Relaxed crystal structures

Sc3CoGa5 (Amm2), relaxed in r2SCAN:
{"group": "Amm2", "cell": {"a": 4.085, "b": 11.761, "c": 6.337}, "sites": [["Sc", "2a", 0, 0, 0], ["Sc", "4d", 0, 0.2156, 0.3367], ["Co", "2b", 0.5, 0, 0.3137], ["Ga", "2a", 0, 0, 0.5171], ["Ga", "4e", 0.5, 0.1293, 0.6468], ["Ga", "4e", 0.5, 0.1557, 0.0544]]}

Gd2Co3Ga9 (Cmcm), relaxed in r2SCAN:
{"group": "Cmcm", "cell": {"a": 12.628, "b": 7.325, "c": 9.415}, "sites": [["Gd", "8g", 0.1647, 0.1672, 0.25], ["Co", "4a", 0, 0, 0], ["Co", "8e", 0.3293, 0, 0], ["Ga", "4c", 0, 0.8764, 0.25], ["Ga", "8f", 0, 0.336, 0.057], ["Ga", "8g", 0.1057, 0.5589, 0.25], ["Ga", "16h", 0.1657, 0.1684, 0.5695]]}

CoGa (P21), relaxed in r2SCAN:
{"group": "P2_1", "cell": {"a": 4.64, "b": 4.567, "c": 4.661, "beta": 90.84}, "sites": [["Co", "2a", 0.094, 0, 0.3757], ["Co", "2a", 0.3859, 0.7843, 0.8532], ["Ga", "2a", 0.101, 0.479, 0.1427], ["Ga", "2a", 0.4199, 0.2951, 0.6583]]}
